SrAl2TeSe3 (Aem2)

This crystal was modelled from SrAl2Te4 (P4/nbm; itself a constructed crystal) by replacing 75% of the Te by Se in an ordered pattern.

The geometry is from PBEsol (our DFT code, 420 eV cutoff) under symmetry constraints. Single-point runs followed with the hybrid HSE06 (our DFT code). Values from r2SCAN (our DFT code) follow a separate relaxation.

Computing times, on virtual CPUs of a shared AMD EPYC server
Method | k-points | One run
PBEsol (our DFT code) | 4×4×4 | 49 s on 1 CPU
r2SCAN (our DFT code) | 4×4×4 | 75 s on 1 CPU
mTASK (VASP) | 4×4×4 | not given
HSE06 (our DFT code) | 2×2×2 | 65 s on 1 CPU
LC-ωPBE (our DFT code) | 2×2×2 | 2.5 min on 1 CPU
One run is the wall time to compute the 14-atom cell from scratch, at fixed geometry with those k-points, plus any analysis of its bands, orbitals and charges, which differs between methods.

Spin-orbit coupling is left out of the properties listed below, though the crystal holds Te.

The crystal is orthorhombic (Aem2). Its primitive cell in fractional coordinates:
a, b, c = 7.819, 7.819, 6.295 Å; α, β, γ = 90°, 90°, 90.7°
Al 0.4987 0.0013 0.0006
Al 0.9987 0.5013 0.9994
Al 0.4895 0.0105 0.4868
Al 0.9895 0.5105 0.5132
Sr 0.004 0.996 0
Sr 0.504 0.496 0
Se 0.8327 0.6673 0.2455
Se 0.3288 0.8325 0.2425
Se 0.1675 0.6712 0.7575
Se 0.3327 0.1673 0.7545
Se 0.6675 0.1712 0.2425
Se 0.8288 0.3325 0.7575
Te 0.6788 0.8212 0.734
Te 0.1788 0.3212 0.266

Property | PBEsol | HSE06 | r2SCAN
Band gap (eV) | 2.20 | 3.12 | 2.91
Formation energy (eV/atom) | −1.130 | n/a | −1.347
Volume per atom (Å³) | 27.49 | n/a | 28.84
Mean static permittivity | 10.4 | n/a | 9.6

In PBEsol the gap is indirect; the valence edge is mainly Se p and Te p. LC-ωPBE typically makes a semiconductor's gap 4.5 eV too wide. The hybrid LC-ωPBE in our DFT code disagrees on the band gap, giving 7.76 eV. mTASK in the program VASP disagrees on the band gap, giving 4.04 eV.

At 0 K, PBEsol finds no imaginary vibration at the zone centre. Its PBEsol energy of mixing from SrAl2Te4 and SrAl2Se4 in the P4/nbm structure is +15 meV/atom.